Relaxed point defects in MoSi2N4 (P63/mmc)

Each is one defect in a periodic cell, named by the atoms that it adds and removes. Nearby atoms may have rearranged, and its site needn't be the most stable one. Unless it was free, the lattice is the bulk crystal's, which may come from another functional.

One interstitial Mo atom (Mo19N72Si36, charge +4, atomic moments summing to 1.8 μB), loosely relaxed in r2SCAN+rVV10:
127
Lattice="8.6762 0 0 4.3381 7.5139 0 0 0 19.6701" pbc="T T T"
Si 8.674 1.798 0.683
Si 5.894 6.613 0.683
Si 11.455 6.614 0.683
N 1.455 0.841 1.084
N 7.218 0.84 1.079
N 4.337 5.832 1.078
N 8.675 3.362 1.333
N 7.247 5.833 1.336
N 10.107 5.836 1.346
N 4.335 0.83 1.417
N 2.886 3.34 1.415
N 5.784 3.34 1.408
Si 2.881 1.663 1.923
Si 5.785 1.664 1.921
Si 4.334 4.178 1.921
Si 7.211 4.163 1.955
Si 10.134 4.164 1.96
Si 8.673 6.694 1.961
Mo 8.675 0.001 2.667
N 2.816 1.625 3.638
N 5.84 1.627 3.638
N 4.329 4.242 3.637
N 7.236 4.176 3.668
N 10.097 4.175 3.673
N 8.665 6.655 3.674
N 8.665 1.603 3.82
N 5.721 6.701 3.819
N 11.614 6.704 3.813
Mo 4.325 2.495 4.877
Mo 7.228 2.496 4.949
Mo 10.096 2.493 4.95
Mo 5.777 5.009 4.949
Mo 8.662 4.999 4.933
Mo 11.552 5.013 4.948
Mo 7.208 7.494 4.95
Mo 10.12 7.495 4.948
Mo 13 7.504 5.166
N 2.892 1.669 6.16
N 5.765 1.668 6.161
N 4.328 4.158 6.161
N 7.225 4.17 6.185
N 10.104 4.17 6.181
N 8.665 6.664 6.18
N 8.665 1.713 6.274
N 5.817 6.646 6.274
N 11.512 6.645 6.272
Si 2.885 1.666 7.921
Si 5.775 1.666 7.922
Si 4.33 4.168 7.922
Si 7.227 4.172 7.943
Si 10.109 4.172 7.941
Si 8.668 6.669 7.94
Si 8.668 1.679 8.013
Si 5.788 6.668 8.013
Si 11.548 6.668 8.012
N 4.332 0.832 8.397
N 2.886 3.336 8.398
N 5.777 3.336 8.399
N 1.451 0.838 8.453
N 7.214 0.838 8.452
N 8.671 3.354 8.458
N 4.332 5.83 8.452
N 7.239 5.833 8.458
N 10.101 5.833 8.455
N 2.9 1.674 11.339
N 5.791 1.674 11.339
N 8.684 1.674 11.34
N 4.345 4.178 11.34
N 7.238 4.178 11.341
N 10.13 4.178 11.341
N 5.792 6.683 11.34
N 8.684 6.683 11.341
N 11.576 6.683 11.34
Si 1.457 0.841 11.8
Si 4.347 0.84 11.797
Si 7.239 0.841 11.8
Si 2.901 3.345 11.797
Si 5.794 3.345 11.798
Si 8.686 3.347 11.8
Si 4.348 5.848 11.8
Si 7.241 5.849 11.8
Si 10.13 5.849 11.8
N 1.458 0.843 13.561
N 4.349 0.837 13.558
N 7.243 0.844 13.561
N 2.899 3.35 13.558
N 5.8 3.35 13.558
N 8.687 3.352 13.564
N 7.245 5.85 13.564
N 4.351 5.853 13.561
N 10.131 5.85 13.564
Mo 0.013 0.009 14.793
Mo 2.903 0.011 14.802
Mo 5.798 0.012 14.802
Mo 1.459 2.512 14.802
Mo 4.35 2.513 14.793
Mo 7.242 2.513 14.802
Mo 2.907 5.017 14.801
Mo 5.795 5.018 14.802
Mo 8.69 5.019 14.815
N 4.349 0.845 16.038
N 2.905 3.345 16.038
N 5.792 3.345 16.039
N 1.424 0.823 16.076
N 7.272 0.824 16.076
N 8.686 3.315 16.055
N 4.349 5.887 16.076
N 7.213 5.866 16.055
N 10.161 5.867 16.052
Si 4.343 0.843 17.75
Si 7.181 0.868 17.748
Si 8.681 3.404 17.742
Si 4.343 5.785 17.748
Si 7.288 5.816 17.741
Si 10.075 5.817 17.736
Si 1.502 0.867 17.75
Si 2.901 3.339 17.75
Si 5.785 3.34 17.751
N 2.904 1.676 18.276
N 5.777 1.677 18.277
N 4.341 4.163 18.277
N 7.228 4.173 18.28
N 10.13 4.173 18.273
N 8.68 6.686 18.272
N 11.551 6.669 18.448
N 8.678 1.691 18.453
N 5.804 6.669 18.452

One interstitial Mo atom (Mo19N72Si36, charge +5, atomic moments summing to 0.9 μB), loosely relaxed in r2SCAN+rVV10:
127
Lattice="8.6762 0 0 4.3381 7.5139 0 0 0 19.6701" pbc="T T T"
Si 8.677 1.812 0.646
Si 5.906 6.611 0.648
Si 11.461 6.617 0.662
N 1.426 0.826 1.131
N 7.248 0.84 1.115
N 4.35 5.856 1.112
N 8.679 3.361 1.338
N 7.247 5.838 1.342
N 4.335 0.832 1.43
N 2.887 3.339 1.427
N 5.786 3.341 1.419
N 10.121 5.844 1.361
Si 2.876 1.661 1.926
Si 5.788 1.666 1.922
Si 4.336 4.178 1.921
Si 7.216 4.166 1.947
Si 10.135 4.168 1.957
Si 8.676 6.694 1.96
Mo 12.984 7.491 2.724
N 2.816 1.623 3.649
N 5.829 1.621 3.647
N 4.32 4.235 3.646
N 7.238 4.176 3.669
N 10.093 4.17 3.68
N 8.66 6.655 3.683
N 8.655 1.605 3.798
N 5.714 6.692 3.8
N 11.62 6.706 3.812
Mo 4.318 2.489 4.882
Mo 7.221 2.495 4.944
Mo 5.775 5.001 4.944
Mo 8.661 4.998 4.937
Mo 10.09 2.484 4.953
Mo 11.542 5.004 4.956
Mo 7.198 7.493 4.955
Mo 10.109 7.491 4.959
Mo 12.998 7.503 5.189
N 2.889 1.666 6.164
N 5.756 1.662 6.163
N 4.319 4.153 6.162
N 7.222 4.167 6.186
N 10.102 4.162 6.186
N 8.657 6.668 6.186
N 8.657 1.708 6.28
N 5.808 6.64 6.28
N 11.51 6.643 6.281
Si 2.881 1.664 7.937
Si 5.771 1.664 7.935
Si 4.327 4.166 7.934
Si 8.664 1.677 8.03
Si 7.223 4.17 7.955
Si 10.105 4.169 7.956
Si 5.784 6.664 8.03
Si 8.664 6.666 7.957
Si 11.544 6.664 8.032
N 4.328 0.83 8.396
N 2.883 3.334 8.397
N 5.774 3.334 8.397
N 1.446 0.835 8.451
N 7.209 0.835 8.453
N 8.666 3.351 8.457
N 4.328 5.826 8.453
N 7.235 5.83 8.457
N 10.096 5.83 8.456
N 2.901 1.675 11.329
N 5.793 1.675 11.329
N 8.685 1.676 11.329
N 4.347 4.179 11.329
N 7.239 4.18 11.331
N 10.131 4.18 11.331
N 5.794 6.684 11.33
N 8.685 6.684 11.331
N 11.577 6.684 11.33
Si 1.458 0.843 11.795
Si 4.349 0.842 11.793
Si 7.24 0.843 11.795
Si 2.903 3.346 11.793
Si 5.795 3.347 11.793
Si 8.687 3.348 11.795
Si 4.349 5.85 11.795
Si 7.243 5.85 11.795
Si 10.132 5.85 11.795
N 1.461 0.845 13.554
N 4.352 0.839 13.552
N 7.245 0.846 13.554
N 2.902 3.352 13.552
N 5.803 3.352 13.552
N 8.69 3.354 13.559
N 4.353 5.854 13.555
N 7.248 5.851 13.559
N 10.133 5.852 13.559
Mo 0.015 0.011 14.785
Mo 2.907 0.013 14.796
Mo 5.8 0.014 14.795
Mo 1.463 2.514 14.796
Mo 4.353 2.515 14.788
Mo 7.244 2.515 14.795
Mo 2.91 5.019 14.795
Mo 5.798 5.019 14.795
Mo 8.693 5.021 14.809
N 4.352 0.847 16.034
N 2.908 3.347 16.034
N 5.795 3.347 16.035
N 8.689 3.316 16.048
N 7.215 5.869 16.048
N 10.165 5.87 16.047
N 1.425 0.824 16.068
N 7.277 0.825 16.069
N 4.352 5.891 16.069
Si 4.346 0.845 17.743
Si 1.511 0.873 17.735
Si 7.181 0.872 17.735
Si 2.905 3.342 17.744
Si 5.789 3.343 17.745
Si 8.685 3.413 17.729
Si 4.345 5.783 17.735
Si 7.297 5.816 17.729
Si 10.075 5.817 17.728
N 2.907 1.678 18.282
N 5.782 1.678 18.283
N 4.345 4.168 18.283
N 7.233 4.176 18.281
N 10.134 4.176 18.275
N 8.684 6.688 18.274
N 8.683 1.695 18.452
N 5.809 6.673 18.452
N 11.556 6.672 18.453

One interstitial Mo atom (Mo19N72Si36, charge +3, atomic moments summing to 0.9 μB), loosely relaxed in r2SCAN+rVV10:
127
Lattice="8.6762 0 0 4.3381 7.5139 0 0 0 19.6701" pbc="T T T"
Si 8.67 1.806 0.714
Si 5.899 6.606 0.715
Si 11.504 6.642 0.859
N 7.181 0.924 1.013
N 4.39 5.759 1.012
N 1.473 0.851 1.063
N 8.682 3.381 1.32
N 7.268 5.829 1.322
N 10.095 5.829 1.337
N 4.336 0.833 1.405
N 2.889 3.339 1.404
N 5.789 3.343 1.399
Si 2.877 1.661 1.908
Si 5.786 1.675 1.901
Si 4.343 4.173 1.901
Si 7.216 4.166 1.94
Si 10.138 4.168 1.947
Si 8.678 6.695 1.948
Mo 12.968 7.488 2.591
N 2.806 1.62 3.62
N 5.828 1.623 3.62
N 4.32 4.235 3.62
N 7.23 4.173 3.652
N 10.09 4.167 3.659
N 8.655 6.653 3.66
N 8.644 1.593 3.791
N 5.702 6.688 3.79
N 11.598 6.696 3.804
Mo 4.312 2.488 4.861
Mo 7.22 2.489 4.928
Mo 10.082 2.481 4.926
Mo 5.767 5.005 4.927
Mo 8.654 4.995 4.916
Mo 11.539 5.007 4.931
Mo 7.19 7.488 4.925
Mo 10.108 7.487 4.931
Mo 12.989 7.497 5.122
N 2.877 1.66 6.141
N 5.756 1.661 6.142
N 4.317 4.153 6.142
N 8.654 1.701 6.248
N 7.219 4.167 6.166
N 10.093 4.162 6.164
N 5.802 6.643 6.247
N 8.651 6.658 6.163
N 11.505 6.641 6.25
Si 2.876 1.661 7.895
Si 5.766 1.661 7.896
Si 4.322 4.164 7.896
Si 7.219 4.168 7.916
Si 10.1 4.167 7.916
Si 8.659 6.664 7.916
Si 8.659 1.673 7.982
Si 5.778 6.663 7.981
Si 11.54 6.663 7.984
N 1.441 0.833 8.434
N 4.323 0.828 8.381
N 7.206 0.833 8.434
N 2.878 3.331 8.381
N 5.769 3.332 8.382
N 8.662 3.347 8.44
N 4.324 5.825 8.433
N 7.229 5.829 8.439
N 10.093 5.828 8.438
N 2.903 1.676 11.358
N 5.796 1.676 11.357
N 8.687 1.676 11.359
N 4.349 4.181 11.358
N 7.242 4.181 11.358
N 10.133 4.181 11.359
N 5.795 6.685 11.359
N 8.688 6.685 11.359
N 11.579 6.685 11.36
Si 1.46 0.843 11.82
Si 4.352 0.842 11.817
Si 7.243 0.843 11.822
Si 2.905 3.348 11.817
Si 5.798 3.348 11.816
Si 8.689 3.349 11.819
Si 4.351 5.851 11.822
Si 7.245 5.851 11.819
Si 10.135 5.851 11.821
N 1.462 0.845 13.579
N 4.356 0.84 13.574
N 7.248 0.845 13.58
N 2.904 3.354 13.574
N 5.805 3.353 13.573
N 8.693 3.355 13.581
N 4.355 5.857 13.58
N 7.251 5.853 13.58
N 10.138 5.854 13.583
Mo 0.017 0.012 14.816
Mo 2.909 0.014 14.818
Mo 5.804 0.014 14.823
Mo 1.465 2.515 14.818
Mo 4.356 2.517 14.808
Mo 7.248 2.515 14.819
Mo 2.913 5.022 14.823
Mo 5.801 5.021 14.819
Mo 8.696 5.023 14.833
N 5.8 3.349 16.05
N 1.433 0.828 16.092
N 4.353 0.848 16.052
N 7.276 0.831 16.098
N 2.91 3.347 16.052
N 8.692 3.321 16.07
N 4.357 5.887 16.098
N 7.22 5.869 16.07
N 10.166 5.87 16.079
Si 4.351 0.848 17.768
Si 1.507 0.87 17.773
Si 7.193 0.86 17.784
Si 2.909 3.344 17.768
Si 5.792 3.344 17.765
Si 8.69 3.405 17.761
Si 4.341 5.798 17.784
Si 7.293 5.824 17.761
Si 10.101 5.832 17.779
N 2.913 1.681 18.281
N 5.78 1.684 18.276
N 4.349 4.163 18.277
N 7.236 4.177 18.285
N 10.139 4.177 18.284
N 8.687 6.692 18.282
N 8.69 1.698 18.457
N 5.816 6.676 18.456
N 11.567 6.678 18.469

N in place of one Si atom (Mo18N73Si35, charge +1), loosely relaxed in r2SCAN+rVV10:
126
Lattice="8.6762 0 0 4.3381 7.5139 0 0 0 19.6701" pbc="T T T"
N 1.642 0.72 1.263
N 4.432 0.815 1.442
N 2.899 3.312 1.431
N 5.753 3.358 1.45
N 7.297 5.77 1.437
N 4.362 5.855 1.434
N 10.168 5.817 1.458
N 7.362 1.012 1.609
N 8.6 3.125 1.608
Si 2.904 1.612 1.87
Si 10.129 4.091 1.944
Si 4.309 4.19 1.918
Si 5.839 6.694 1.864
Si 8.712 6.655 1.924
Si 11.637 6.715 1.944
Si 5.786 1.717 1.964
Si 7.19 4.146 1.961
N 8.435 1.816 2.175
N 2.878 1.664 3.641
N 8.614 1.701 3.574
N 5.773 6.688 3.637
N 5.748 1.693 3.697
N 4.308 4.188 3.663
N 7.192 4.178 3.693
N 10.095 4.184 3.667
N 8.66 6.679 3.668
N 11.544 6.686 3.669
Mo 2.858 0.006 4.887
Mo 5.758 0.007 4.911
Mo 8.654 0.013 4.867
Mo 4.295 2.513 4.9
Mo 7.176 2.529 4.913
Mo 10.079 2.503 4.858
Mo 5.749 5.026 4.9
Mo 8.646 5.013 4.91
Mo 11.537 5.018 4.9
N 2.848 1.68 6.125
N 8.645 1.679 6.113
N 4.304 4.189 6.142
N 10.093 4.172 6.133
N 5.749 6.695 6.129
N 8.646 6.688 6.137
N 11.549 6.694 6.135
N 5.742 1.683 6.151
N 7.19 4.188 6.152
Si 2.863 1.682 7.871
Si 5.754 1.683 7.891
Si 8.649 1.682 7.863
Si 4.311 4.187 7.884
Si 7.201 4.188 7.893
Si 10.097 4.183 7.876
Si 5.757 6.692 7.873
Si 8.649 6.691 7.88
Si 11.544 6.692 7.877
N 4.308 0.848 8.364
N 1.418 0.85 8.351
N 7.208 0.85 8.358
N 2.867 3.351 8.362
N 5.757 3.354 8.374
N 8.652 3.35 8.357
N 4.315 5.859 8.363
N 7.204 5.862 8.366
N 10.099 5.856 8.356
N 2.893 1.669 11.296
N 5.786 1.669 11.295
N 8.678 1.669 11.296
N 4.339 4.174 11.295
N 7.232 4.174 11.295
N 10.124 4.174 11.295
N 5.786 6.679 11.296
N 8.678 6.679 11.295
N 11.57 6.679 11.295
Si 1.45 0.836 11.786
Si 4.341 0.836 11.785
Si 7.234 0.836 11.784
Si 2.895 3.341 11.785
Si 5.787 3.341 11.784
Si 8.68 3.34 11.785
Si 4.342 5.846 11.785
Si 7.234 5.846 11.785
Si 10.126 5.845 11.784
N 1.456 0.838 13.527
N 4.347 0.839 13.526
N 7.24 0.839 13.524
N 2.901 3.343 13.526
N 5.793 3.343 13.524
N 8.686 3.342 13.525
N 4.348 5.849 13.525
N 7.239 5.848 13.525
N 10.132 5.848 13.524
Mo 0.013 0.006 14.768
Mo 2.904 0.006 14.769
Mo 5.797 0.006 14.765
Mo 1.459 2.508 14.768
Mo 4.351 2.51 14.766
Mo 7.242 2.51 14.764
Mo 2.904 5.015 14.765
Mo 5.796 5.014 14.766
Mo 8.689 5.014 14.764
N 1.459 0.837 16.014
N 4.351 0.838 16.004
N 7.239 0.838 16.002
N 2.902 3.346 16.005
N 5.795 3.343 16.007
N 8.687 3.344 16.001
N 4.348 5.847 16.005
N 7.242 5.845 16.004
N 10.133 5.846 16.006
Si 4.349 0.834 17.746
Si 7.242 0.837 17.741
Si 2.901 3.338 17.747
Si 5.793 3.338 17.747
Si 8.684 3.333 17.741
Si 4.347 5.843 17.747
Si 7.24 5.841 17.746
Si 10.13 5.844 17.747
Si 1.456 0.833 17.77
N 2.907 1.67 18.227
N 5.794 1.666 18.235
N 8.681 1.668 18.225
N 4.345 4.172 18.233
N 7.24 4.168 18.235
N 10.125 4.17 18.238
N 5.792 6.667 18.227
N 8.683 6.676 18.233
N 11.574 6.68 18.237

N in place of one Si atom (Mo18N73Si35, charge -1), loosely relaxed in r2SCAN+rVV10:
126
Lattice="8.6762 0 0 4.3381 7.5139 0 0 0 19.6701" pbc="T T T"
N 6.912 0.65 1.122
N 4.212 0.811 1.417
N 2.912 3.349 1.443
N 5.77 3.308 1.407
N 10.041 5.744 1.418
N 4.306 5.846 1.408
N 7.177 5.811 1.429
N 1.329 0.989 1.582
N 8.751 3.157 1.582
Si 5.767 1.585 1.818
Si 11.488 6.704 1.818
Si 7.231 4.079 1.916
Si 4.355 4.183 1.906
Si 5.706 6.724 1.916
Si 8.635 6.652 1.892
Si 2.865 1.701 1.964
Si 10.137 4.131 1.963
N 8.885 1.786 2.161
N 5.809 1.667 3.602
N 8.81 1.744 3.585
N 4.371 4.191 3.648
N 7.255 4.184 3.648
N 5.808 6.69 3.648
N 8.688 6.683 3.64
N 11.583 6.698 3.602
N 2.934 1.704 3.687
N 10.174 4.188 3.686
Mo 0.031 0.026 4.848
Mo 7.269 2.512 4.848
Mo 2.923 0.016 4.893
Mo 5.815 0.013 4.862
Mo 1.5 2.531 4.922
Mo 4.386 2.518 4.889
Mo 2.928 5.038 4.888
Mo 5.815 5.022 4.885
Mo 8.71 5.024 4.894
N 2.946 1.682 6.15
N 5.832 1.68 6.115
N 8.708 1.686 6.113
N 4.378 4.195 6.135
N 7.263 4.18 6.124
N 5.808 6.699 6.124
N 8.711 6.696 6.13
N 11.605 6.71 6.115
N 10.162 4.209 6.15
Si 5.824 1.688 7.847
Si 8.713 1.689 7.845
Si 11.605 6.702 7.847
Si 2.934 1.689 7.872
Si 4.376 4.194 7.862
Si 7.267 4.191 7.852
Si 10.162 4.198 7.872
Si 5.819 6.699 7.852
Si 8.715 6.699 7.858
N 1.483 0.857 8.357
N 4.384 0.855 8.366
N 7.272 0.858 8.354
N 2.933 3.362 8.374
N 5.824 3.357 8.358
N 8.715 3.359 8.358
N 4.374 5.868 8.358
N 7.267 5.864 8.353
N 10.164 5.872 8.366
N 2.875 1.662 11.312
N 5.768 1.662 11.314
N 8.659 1.662 11.314
N 4.322 4.167 11.312
N 7.214 4.167 11.311
N 10.105 4.167 11.312
N 5.767 6.672 11.311
N 8.66 6.671 11.311
N 11.552 6.672 11.314
Si 1.431 0.829 11.802
Si 4.324 0.829 11.802
Si 7.215 0.829 11.805
Si 2.877 3.333 11.8
Si 5.77 3.333 11.802
Si 8.661 3.333 11.802
Si 4.323 5.839 11.802
Si 7.215 5.838 11.8
Si 10.108 5.839 11.802
N 1.429 0.83 13.536
N 4.324 0.83 13.537
N 7.214 0.829 13.541
N 2.877 3.334 13.535
N 5.77 3.333 13.536
N 8.66 3.333 13.536
N 4.322 5.841 13.536
N 7.215 5.84 13.534
N 10.108 5.84 13.537
Mo 4.323 2.501 14.781
Mo 7.214 2.496 14.787
Mo 10.107 2.5 14.781
Mo 5.769 5.005 14.778
Mo 8.66 5.004 14.779
Mo 11.554 5.004 14.781
Mo 7.214 7.509 14.779
Mo 10.108 7.51 14.788
Mo 12.996 7.511 14.787
N 1.43 0.828 16.024
N 4.316 0.828 16.024
N 7.211 0.828 16.046
N 2.875 3.333 16.026
N 5.768 3.339 16.022
N 8.659 3.335 16.023
N 4.326 5.836 16.022
N 7.212 5.838 16.024
N 10.102 5.834 16.024
Si 1.417 0.828 17.764
Si 4.311 0.826 17.765
Si 7.201 0.821 17.819
Si 2.868 3.328 17.767
Si 5.76 3.329 17.762
Si 8.653 3.322 17.763
Si 4.315 5.832 17.762
Si 7.208 5.834 17.765
Si 10.099 5.829 17.765
N 2.862 1.657 18.241
N 5.743 1.667 18.226
N 8.655 1.659 18.239
N 4.314 4.162 18.239
N 7.208 4.161 18.243
N 10.094 4.158 18.241
N 11.544 6.648 18.226
N 5.76 6.669 18.243
N 8.651 6.667 18.239

N in place of one Si atom (Mo18N73Si35, charge -3), loosely relaxed in r2SCAN+rVV10:
126
Lattice="8.6762 0 0 4.3381 7.5139 0 0 0 19.6701" pbc="T T T"
N 6.951 0.552 0.865
N 1.679 0.773 1.232
N 2.94 3.345 1.426
N 5.833 3.376 1.408
N 10.1 5.74 1.422
N 4.383 5.842 1.387
N 7.27 5.838 1.441
N 4.475 0.886 1.508
N 8.656 3.295 1.602
Si 2.934 1.631 1.846
Si 11.569 6.636 1.763
Si 5.824 6.778 1.829
Si 6.06 1.702 1.887
Si 10.136 4.089 1.937
Si 4.379 4.178 1.879
Si 8.709 6.71 1.886
Si 7.249 4.203 1.964
N 8.157 2.087 2.31
N 11.561 6.803 3.537
N 2.882 1.734 3.631
N 8.564 1.915 3.629
N 4.348 4.24 3.632
N 8.675 6.733 3.647
N 5.773 6.765 3.612
N 5.841 1.744 3.661
N 10.134 4.24 3.668
N 7.198 4.26 3.706
Mo 8.658 0.112 4.827
Mo 2.878 0.078 4.865
Mo 5.782 0.078 4.866
Mo 4.33 2.569 4.87
Mo 10.107 2.59 4.867
Mo 5.762 5.11 4.888
Mo 8.668 5.093 4.904
Mo 11.568 5.099 4.854
Mo 7.195 2.618 4.979
N 2.882 1.743 6.123
N 8.671 1.753 6.133
N 4.32 4.256 6.121
N 10.132 4.262 6.13
N 5.757 6.786 6.113
N 8.668 6.768 6.131
N 11.569 6.771 6.097
N 5.745 1.729 6.152
N 7.209 4.307 6.17
Si 2.883 1.75 7.846
Si 4.328 4.256 7.843
Si 10.118 4.259 7.849
Si 5.773 6.769 7.837
Si 11.562 6.764 7.823
Si 5.769 1.749 7.866
Si 8.669 1.755 7.851
Si 7.218 4.269 7.879
Si 8.666 6.767 7.853
N 4.33 5.93 8.341
N 10.12 5.933 8.348
N 1.439 0.922 8.361
N 4.325 0.918 8.377
N 7.225 0.916 8.355
N 2.887 3.421 8.358
N 5.773 3.424 8.368
N 8.672 3.428 8.363
N 7.219 5.944 8.374
N 2.885 1.618 11.301
N 5.774 1.62 11.285
N 8.676 1.621 11.289
N 4.331 4.122 11.298
N 7.225 4.123 11.304
N 10.116 4.122 11.298
N 5.779 6.628 11.307
N 8.67 6.627 11.303
N 11.562 6.621 11.285
Si 1.443 0.785 11.809
Si 4.333 0.785 11.803
Si 7.226 0.784 11.769
Si 2.888 3.288 11.801
Si 5.779 3.288 11.802
Si 8.674 3.288 11.807
Si 4.333 5.793 11.803
Si 7.227 5.795 11.808
Si 10.12 5.793 11.802
N 1.447 0.783 13.533
N 4.335 0.783 13.527
N 7.231 0.78 13.485
N 2.89 3.282 13.527
N 5.78 3.284 13.524
N 8.679 3.283 13.53
N 4.335 5.788 13.525
N 7.232 5.793 13.533
N 10.123 5.787 13.525
Mo 1.443 2.447 14.785
Mo 7.229 2.421 14.766
Mo 4.341 2.45 14.775
Mo 2.892 4.954 14.772
Mo 5.787 4.956 14.777
Mo 8.677 4.954 14.781
Mo 4.317 7.474 14.771
Mo 7.23 7.459 14.788
Mo 10.145 7.473 14.765
N 7.228 0.777 15.934
N 1.423 0.786 16.048
N 4.358 0.785 16.023
N 2.892 3.286 16.014
N 5.787 3.272 16.02
N 8.669 3.26 16.031
N 4.328 5.792 16.013
N 7.234 5.786 16.024
N 10.134 5.795 16.02
Si 4.326 5.794 17.745
Si 1.411 0.776 17.812
Si 4.36 0.782 17.761
Si 8.655 3.234 17.772
Si 2.889 3.275 17.76
Si 5.793 3.255 17.755
Si 7.231 5.782 17.768
Si 10.133 5.789 17.756
N 2.894 1.607 18.208
N 4.34 4.111 18.212
N 7.227 4.108 18.237
N 10.107 4.101 18.219
N 5.777 6.602 18.228
N 8.68 6.619 18.235
N 5.774 1.619 18.295
N 8.649 1.596 18.34
N 11.57 6.583 18.283
Si 7.192 0.735 18.861

N in place of one Si atom (Mo18N73Si35, charge -2, atomic moments summing to 0.8 μB), loosely relaxed in r2SCAN+rVV10:
126
Lattice="8.6762 0 0 4.3381 7.5139 0 0 0 19.6701" pbc="T T T"
N 6.971 0.6 0.909
N 1.586 0.799 1.285
N 2.926 3.342 1.421
N 5.817 3.36 1.4
N 4.366 5.839 1.382
N 7.249 5.847 1.415
N 10.093 5.758 1.416
N 4.403 0.867 1.465
N 8.664 3.305 1.627
Si 2.885 1.633 1.844
Si 5.931 1.671 1.838
Si 11.563 6.65 1.762
Si 5.797 6.775 1.825
Si 10.162 4.123 1.945
Si 4.365 4.178 1.868
Si 7.211 4.223 1.931
Si 8.689 6.699 1.873
N 8.191 2.185 2.342
N 11.572 6.787 3.534
N 2.899 1.728 3.627
N 5.842 1.717 3.613
N 8.669 1.874 3.599
N 4.357 4.229 3.619
N 5.784 6.744 3.608
N 8.68 6.722 3.631
N 10.151 4.239 3.666
N 7.21 4.258 3.674
Mo 5.796 0.065 4.846
Mo 8.675 0.091 4.812
Mo 11.585 5.092 4.847
Mo 2.892 0.066 4.855
Mo 4.351 2.557 4.852
Mo 7.22 2.595 4.914
Mo 10.146 2.586 4.871
Mo 5.777 5.092 4.874
Mo 8.682 5.08 4.887
N 2.909 1.732 6.112
N 5.781 1.726 6.118
N 8.688 1.743 6.105
N 4.338 4.241 6.106
N 7.224 4.269 6.138
N 10.148 4.254 6.12
N 5.771 6.768 6.098
N 8.685 6.754 6.112
N 11.587 6.763 6.083
Si 2.903 1.74 7.843
Si 5.79 1.739 7.847
Si 8.687 1.744 7.834
Si 4.345 4.244 7.836
Si 10.135 4.248 7.847
Si 5.789 6.756 7.83
Si 8.684 6.754 7.841
Si 11.579 6.753 7.819
Si 7.235 4.252 7.86
N 1.456 0.91 8.335
N 4.347 0.907 8.347
N 7.243 0.907 8.329
N 2.904 3.41 8.341
N 5.791 3.411 8.342
N 8.688 3.415 8.338
N 4.347 5.918 8.323
N 7.236 5.927 8.341
N 10.137 5.923 8.329
N 2.881 1.622 11.309
N 5.769 1.624 11.295
N 8.671 1.625 11.299
N 4.327 4.127 11.307
N 7.22 4.128 11.313
N 10.112 4.126 11.307
N 5.774 6.632 11.314
N 8.666 6.631 11.312
N 11.558 6.626 11.295
Si 1.438 0.79 11.821
Si 4.329 0.79 11.817
Si 7.222 0.788 11.785
Si 2.883 3.293 11.814
Si 5.774 3.293 11.816
Si 8.669 3.293 11.819
Si 4.329 5.797 11.816
Si 7.222 5.799 11.821
Si 10.115 5.797 11.816
N 1.441 0.789 13.546
N 4.33 0.79 13.542
N 7.224 0.786 13.502
N 2.883 3.289 13.54
N 5.774 3.289 13.539
N 8.673 3.289 13.543
N 4.329 5.794 13.539
N 7.226 5.799 13.547
N 10.118 5.793 13.54
Mo 7.224 2.428 14.78
Mo 1.438 2.453 14.796
Mo 4.333 2.457 14.789
Mo 2.887 4.96 14.786
Mo 5.78 4.962 14.792
Mo 8.669 4.961 14.794
Mo 7.224 7.466 14.8
Mo 10.138 7.477 14.78
Mo 12.986 7.48 14.784
N 4.351 0.792 16.037
N 7.221 0.784 15.953
N 2.884 3.293 16.028
N 5.78 3.276 16.034
N 8.664 3.267 16.043
N 4.319 5.8 16.03
N 7.226 5.793 16.038
N 10.129 5.802 16.036
N 1.416 0.793 16.058
Si 1.402 0.783 17.809
Si 4.348 0.788 17.769
Si 8.647 3.245 17.776
Si 2.879 3.282 17.769
Si 5.784 3.264 17.764
Si 4.318 5.802 17.758
Si 7.222 5.79 17.775
Si 10.123 5.797 17.766
N 2.882 1.613 18.231
N 4.33 4.118 18.235
N 10.098 4.109 18.242
N 5.768 6.613 18.249
N 5.759 1.628 18.326
N 7.219 4.115 18.26
N 8.67 6.626 18.255
N 11.56 6.592 18.318
N 8.645 1.608 18.361
Si 7.187 0.751 18.855
